Relaxed structures from a DFT study of ClF3 adsorbed on bare CoSi2(111), ending in a Si-Co-Si trilayer

They can include metastable forms and reference structures, such as a clean host or a free molecule. Learned potentials proposed many of the starting structures, and made any amorphous part.

A slab (ClCo27F3Si54), relaxed in vdW-DF2 with the first 27 atoms held:
85
Lattice="11.6053 0 0 -5.8027 10.0505 0 0 0 29.8932" pbc="T T F"
Si 0 0 5.154
Si 3.869 0 5.154
Si 7.737 0 5.154
Si -1.934 3.35 5.154
Si 1.934 3.35 5.154
Si 5.802 3.35 5.154
Si -3.869 6.7 5.154
Si 0 6.7 5.154
Si 3.869 6.7 5.154
Co 0 2.234 5.944
Co 3.869 2.234 5.944
Co 7.737 2.234 5.944
Co -1.934 5.584 5.944
Co 1.934 5.584 5.944
Co 5.802 5.584 5.944
Co -3.869 8.934 5.944
Co 0 8.934 5.944
Co 3.869 8.934 5.944
Si 1.934 1.116 6.733
Si 5.802 1.116 6.733
Si 9.671 1.116 6.733
Si 0 4.466 6.733
Si 3.869 4.466 6.733
Si 7.737 4.466 6.733
Si -1.934 7.817 6.733
Si 1.934 7.817 6.733
Si 5.802 7.817 6.733
Si 0.031 2.214 8.291
Si 3.875 2.221 8.287
Si 7.724 2.207 8.289
Si -1.918 5.607 8.289
Si 1.942 5.591 8.289
Si 5.792 5.589 8.284
Si -3.856 8.932 8.287
Si 0.016 8.924 8.279
Si 3.866 8.923 8.29
Co 5.796 1.091 9.141
Co 9.681 1.105 9.135
Co 0.016 4.465 9.132
Co 3.868 4.468 9.106
Co 7.729 4.471 9.119
Co -1.916 7.835 9.14
Co 1.944 7.811 9.094
Co 5.8 7.816 9.106
Co 1.964 1.098 9.152
Si -1.935 3.352 9.671
Si 1.949 3.338 9.844
Si 5.796 3.341 9.767
Si -3.864 6.71 9.767
Si -5.785 10.043 9.847
Si 0.016 6.706 9.877
Si 3.876 6.695 9.864
Si 1.936 10.032 9.878
Si -1.916 10.038 9.989
Si 5.82 1.039 11.53
Si 2.002 1.072 11.542
Si 3.891 4.464 11.497
Si -1.862 7.833 11.528
Si 1.973 7.791 11.45
Si 5.812 7.793 11.496
Si 9.706 1.026 11.562
Si 7.758 4.449 11.573
Si 0.093 4.476 11.558
Co -1.879 3.314 11.936
Co 5.823 3.307 12.065
Co -3.825 6.696 12.065
Co 1.993 3.319 12.183
Co 0.051 6.696 12.216
Co 3.896 6.68 12.201
Co -5.751 10.008 12.187
Co 1.959 10.002 12.218
Co -1.889 10.019 12.414
Si 0.019 2.219 12.882
Si 7.788 2.215 12.864
Si -1.896 5.541 12.863
Si 5.841 5.558 12.884
Si 3.911 2.225 12.955
Si 1.97 5.578 12.966
Si -3.845 8.894 12.955
Si 0.061 8.894 13.041
Si 3.887 8.9 12.969
F -0.083 2.284 14.516
F 7.836 2.349 14.494
F -1.985 5.436 14.493
Cl 5.956 5.496 14.997
